Relaxed structures: SnBi4S7

In SnBi4S7, every S atom was replaced by O or Se. Each began in the structure of SnBi4S7, and the atoms and the lattice relaxed within its symmetry.

SnBi4S7 (P-3m1), relaxed in LDA (VASP):
{"group": "P-3m1", "cell": {"a": 3.99, "c": 21.225}, "sites": [["Bi", "2d", "1/3", "2/3", 0.1654], ["Bi", "2d", "1/3", "2/3", 0.414], ["S", "1b", 0, 0, 0.5], ["S", "2c", 0, 0, 0.2333], ["S", "2d", "1/3", "2/3", 0.6544], ["S", "2d", "1/3", "2/3", 0.9216], ["Sn", "1a", 0, 0, 0]]}

SnBi4S7 (P-3m1), relaxed in vdW-DF-cx (SIESTA):
{"group": "P-3m1", "cell": {"a": 4.051, "c": 21.342}, "sites": [["Bi", "2d", "1/3", "2/3", 0.1669], ["Bi", "2d", "1/3", "2/3", 0.4136], ["S", "1b", 0, 0, 0.5], ["S", "2c", 0, 0, 0.2359], ["S", "2d", "1/3", "2/3", 0.6558], ["S", "2d", "1/3", "2/3", 0.9204], ["Sn", "1a", 0, 0, 0]]}

SnBi4O7 (P-3m1), unstable to distortion according to a learned potential, relaxed in rVV10 (our DFT code):
{"group": "P-3m1", "cell": {"a": 3.676, "c": 17.7}, "sites": [["Bi", "2d", "1/3", "2/3", 0.1745], ["Bi", "2d", "1/3", "2/3", 0.4092], ["O", "1b", 0, 0, 0.5], ["O", "2c", 0, 0, 0.2246], ["O", "2d", "1/3", "2/3", 0.6414], ["O", "2d", "1/3", "2/3", 0.9187], ["Sn", "1a", 0, 0, 0]]}

SnBi4Se7 (P-3m1), relaxed in LDA (VASP):
{"group": "P-3m1", "cell": {"a": 4.124, "c": 21.978}, "sites": [["Bi", "2d", "1/3", "2/3", 0.1655], ["Bi", "2d", "1/3", "2/3", 0.414], ["Se", "1b", 0, 0, 0.5], ["Se", "2c", 0, 0, 0.2365], ["Se", "2d", "1/3", "2/3", 0.6574], ["Se", "2d", "1/3", "2/3", 0.9215], ["Sn", "1a", 0, 0, 0]]}

SnBi4Se7 (P-3m1), relaxed in vdW-DF-cx (SIESTA):
{"group": "P-3m1", "cell": {"a": 4.191, "c": 22.364}, "sites": [["Bi", "2d", "1/3", "2/3", 0.1661], ["Bi", "2d", "1/3", "2/3", 0.4141], ["Se", "1b", 0, 0, 0.5], ["Se", "2c", 0, 0, 0.2368], ["Se", "2d", "1/3", "2/3", 0.6569], ["Se", "2d", "1/3", "2/3", 0.9209], ["Sn", "1a", 0, 0, 0]]}

SnBi4Se7 (P-3m1), held on the lattice of SnBi4S7, relaxed in r2SCAN+rVV10 (our DFT code):
{"group": "P-3m1", "cell": {"a": 4.027, "c": 22.067}, "sites": [["Bi", "2d", "1/3", "2/3", 0.1657], ["Bi", "2d", "1/3", "2/3", 0.4137], ["Se", "1b", 0, 0, 0.5], ["Se", "2c", 0, 0, 0.237], ["Se", "2d", "1/3", "2/3", 0.6579], ["Se", "2d", "1/3", "2/3", 0.9216], ["Sn", "1a", 0, 0, 0]]}

SnBi4Se7 (P-3m1), held on the lattice of SnBi4S7, relaxed in rVV10 (our DFT code):
{"group": "P-3m1", "cell": {"a": 4.099, "c": 21.939}, "sites": [["Bi", "2d", "1/3", "2/3", 0.1678], ["Bi", "2d", "1/3", "2/3", 0.4128], ["Se", "1b", 0, 0, 0.5], ["Se", "2c", 0, 0, 0.2405], ["Se", "2d", "1/3", "2/3", 0.6602], ["Se", "2d", "1/3", "2/3", 0.9204], ["Sn", "1a", 0, 0, 0]]}
